Relaxed structures from a DFT study of one Li atom on free-standing pristine monolayer 1H-MoS2

They can include metastable forms and reference structures, such as a clean host or a free molecule. Learned potentials proposed many of the starting structures, and made any amorphous part.

A slab (LiMo27S54, net moment 1 μB), relaxed in r2SCAN+rVV10:
82
Lattice="14.2758 8.2421 0 -14.2758 8.2421 0 0 0 17" pbc="T T F"
S 1.592 0.92 6.194
S -3.179 3.664 6.175
S -0.002 3.662 6.178
S 3.178 3.661 6.174
S 6.349 3.667 6.169
S -11.106 6.41 6.178
S -7.934 6.415 6.169
S -4.763 6.411 6.167
S -1.589 6.406 6.169
S 1.587 6.407 6.17
S 4.759 6.412 6.167
S 7.933 6.412 6.169
S 11.105 6.412 6.177
S -9.516 9.165 6.174
S -6.344 9.159 6.167
S -3.172 9.156 6.167
S -0.003 9.153 6.169
S 3.17 9.154 6.167
S 6.343 9.16 6.166
S 9.512 9.163 6.176
S 12.682 9.159 6.192
S -4.757 11.907 6.17
S -1.584 11.899 6.175
S 1.583 11.9 6.174
S 4.753 11.906 6.168
S 7.925 11.907 6.169
S -0.003 14.647 6.193
Mo -3.19 1.843 7.737
Mo -0.004 1.843 7.737
Mo 3.191 1.843 7.738
Mo -4.766 4.583 7.725
Mo -1.591 4.581 7.728
Mo 1.591 4.579 7.728
Mo 4.764 4.583 7.725
Mo 7.933 4.581 7.723
Mo -9.515 7.332 7.728
Mo -6.346 7.328 7.722
Mo -3.175 7.325 7.722
Mo -0.002 7.322 7.723
Mo 3.173 7.325 7.721
Mo 6.344 7.329 7.721
Mo 9.514 7.327 7.728
Mo 12.678 7.321 7.737
Mo -7.925 10.077 7.725
Mo -4.757 10.073 7.722
Mo -1.588 10.066 7.725
Mo 1.585 10.066 7.725
Mo 4.756 10.073 7.721
Mo 7.922 10.077 7.725
Mo -3.173 12.819 7.728
Mo 0.001 12.8 7.737
Mo 3.171 12.816 7.728
Mo 6.34 12.822 7.723
Mo 1.593 15.562 7.736
S 1.605 0.928 9.288
S -3.184 3.679 9.283
S -0.002 3.677 9.284
S 3.184 3.676 9.284
S 6.352 3.668 9.279
S -7.928 6.412 9.277
S -4.764 6.415 9.277
S -1.59 6.412 9.278
S 1.588 6.413 9.277
S 4.76 6.416 9.277
S 7.926 6.41 9.278
S 11.091 6.405 9.286
S -9.5 9.162 9.284
S -6.34 9.157 9.277
S -3.175 9.154 9.277
S -0.003 9.15 9.278
S 3.173 9.152 9.276
S 6.339 9.159 9.277
S 9.497 9.161 9.282
S 12.669 9.167 9.29
S -4.762 11.902 9.278
S -1.593 11.887 9.283
S 1.593 11.888 9.283
S 4.757 11.902 9.278
S 7.922 11.908 9.278
S -0.003 14.631 9.29
S 3.183 14.645 9.283
Li -14.272 8.243 10.833

A slab (LiMo27S54, net moment 1 μB), relaxed in r2SCAN+rVV10:
82
Lattice="14.2758 8.2421 0 -14.2758 8.2421 0 0 0 17" pbc="T T F"
S -1.587 0.919 6.222
S 1.59 0.919 6.203
S -6.349 3.665 6.197
S -3.178 3.66 6.201
S 0.004 3.66 6.201
S 3.175 3.665 6.197
S 6.347 3.665 6.196
S -11.104 6.416 6.201
S -7.933 6.411 6.193
S -4.76 6.409 6.193
S -1.587 6.407 6.196
S 1.585 6.409 6.193
S 4.759 6.411 6.193
S 7.93 6.416 6.201
S 11.099 6.409 6.222
S -9.515 9.16 6.197
S -6.345 9.159 6.193
S -3.174 9.154 6.197
S -0.001 9.154 6.197
S 3.171 9.158 6.193
S 6.34 9.16 6.197
S 9.511 9.16 6.203
S -4.755 11.903 6.201
S -1.587 11.9 6.203
S 1.58 11.903 6.201
S 4.754 11.907 6.196
S 0.002 14.651 6.222
Mo -7.935 4.582 7.749
Mo 4.761 4.582 7.749
Mo -6.346 7.326 7.747
Mo -3.174 7.322 7.749
Mo 0 7.322 7.749
Mo 3.171 7.326 7.747
Mo -7.928 10.075 7.749
Mo 4.754 10.075 7.749
Mo 0.018 1.839 7.763
Mo 3.178 1.835 7.756
Mo -4.763 4.583 7.751
Mo -1.587 4.577 7.753
Mo 1.589 4.583 7.751
Mo 7.931 4.58 7.753
Mo -12.675 7.34 7.763
Mo -9.513 7.327 7.751
Mo 6.339 7.327 7.751
Mo 9.5 7.34 7.763
Mo 12.689 7.326 7.767
Mo -4.761 10.069 7.751
Mo -1.587 10.066 7.756
Mo 1.587 10.069 7.751
Mo 7.923 10.078 7.756
Mo 11.083 10.08 7.763
Mo -3.169 12.801 7.763
Mo -0.005 12.801 7.763
Mo 3.17 12.822 7.753
S -1.587 0.948 9.314
S 1.601 0.925 9.317
S -6.352 3.672 9.306
S -3.182 3.675 9.308
S 0.007 3.675 9.309
S 3.178 3.671 9.306
S 6.344 3.663 9.304
S -11.09 6.412 9.308
S -7.93 6.411 9.304
S -4.761 6.412 9.304
S -1.587 6.41 9.304
S 1.587 6.413 9.304
S 4.755 6.411 9.304
S 7.916 6.412 9.309
S 11.074 6.394 9.314
S -3.177 9.148 9.306
S 0.003 9.148 9.305
S -9.508 9.159 9.306
S -6.346 9.156 9.304
S 3.172 9.156 9.304
S 6.333 9.16 9.306
S 9.5 9.167 9.317
S -4.765 11.892 9.308
S -1.587 11.886 9.317
S 1.591 11.892 9.308
S 4.757 11.905 9.304
S 0.027 14.636 9.314
Li 12.689 7.326 10.807

A slab (LiMo27S54, net moment 1 μB), relaxed in r2SCAN+rVV10:
82
Lattice="14.2758 8.2421 0 -14.2758 8.2421 0 0 0 17" pbc="T T F"
S -6.33 3.654 6.197
S -3.16 3.655 6.203
S 0.018 3.655 6.221
S 3.196 3.655 6.203
S -7.916 6.401 6.196
S -4.744 6.402 6.197
S -1.573 6.397 6.201
S 1.609 6.396 6.2
S 4.781 6.401 6.197
S 7.952 6.402 6.196
S -12.669 9.145 6.221
S -6.328 9.147 6.193
S -3.154 9.145 6.193
S 0.018 9.143 6.196
S 3.191 9.146 6.193
S 6.364 9.147 6.193
S 12.705 9.145 6.221
S -9.499 9.152 6.201
S 9.536 9.152 6.2
S -7.909 11.896 6.197
S -4.739 11.895 6.193
S -1.568 11.89 6.197
S 1.604 11.89 6.197
S 4.776 11.895 6.193
S -3.15 14.639 6.201
S 0.019 14.635 6.203
S 3.186 14.639 6.2
Mo -6.33 7.318 7.749
Mo 6.366 7.318 7.749
Mo -4.74 10.063 7.747
Mo -1.569 10.058 7.749
Mo 1.605 10.058 7.749
Mo 4.777 10.062 7.747
Mo -6.323 12.811 7.749
Mo 6.359 12.811 7.749
Mo -3.17 1.834 7.762
Mo 0.018 1.82 7.766
Mo -4.747 4.572 7.756
Mo -1.587 4.574 7.762
Mo 1.624 4.575 7.762
Mo 4.784 4.572 7.756
Mo -9.501 7.316 7.753
Mo -3.158 7.319 7.751
Mo 0.019 7.314 7.753
Mo 3.194 7.319 7.751
Mo 9.537 7.316 7.753
Mo -11.07 10.076 7.762
Mo -7.907 10.064 7.751
Mo 7.944 10.064 7.751
Mo -3.156 12.805 7.751
Mo 0.018 12.802 7.756
Mo 3.192 12.805 7.751
Mo -1.564 15.537 7.762
Mo 1.601 15.537 7.762
S -3.171 3.661 9.317
S 0.019 3.684 9.313
S 3.207 3.662 9.317
S -7.913 6.399 9.304
S -4.747 6.408 9.305
S -1.577 6.411 9.308
S 1.613 6.411 9.308
S 4.784 6.408 9.305
S 7.949 6.4 9.304
S -12.643 9.13 9.313
S -9.485 9.148 9.308
S -6.324 9.148 9.304
S -3.156 9.148 9.304
S 0.018 9.147 9.304
S 3.192 9.149 9.304
S 6.361 9.147 9.304
S 9.521 9.148 9.308
S 12.68 9.131 9.313
S -7.902 11.895 9.305
S -4.741 11.892 9.304
S -1.572 11.884 9.305
S 1.608 11.884 9.305
S 4.778 11.892 9.304
S 7.939 11.896 9.305
S -3.16 14.628 9.308
S 0.019 14.623 9.317
S 3.196 14.628 9.308
Li 0.018 1.82 10.807
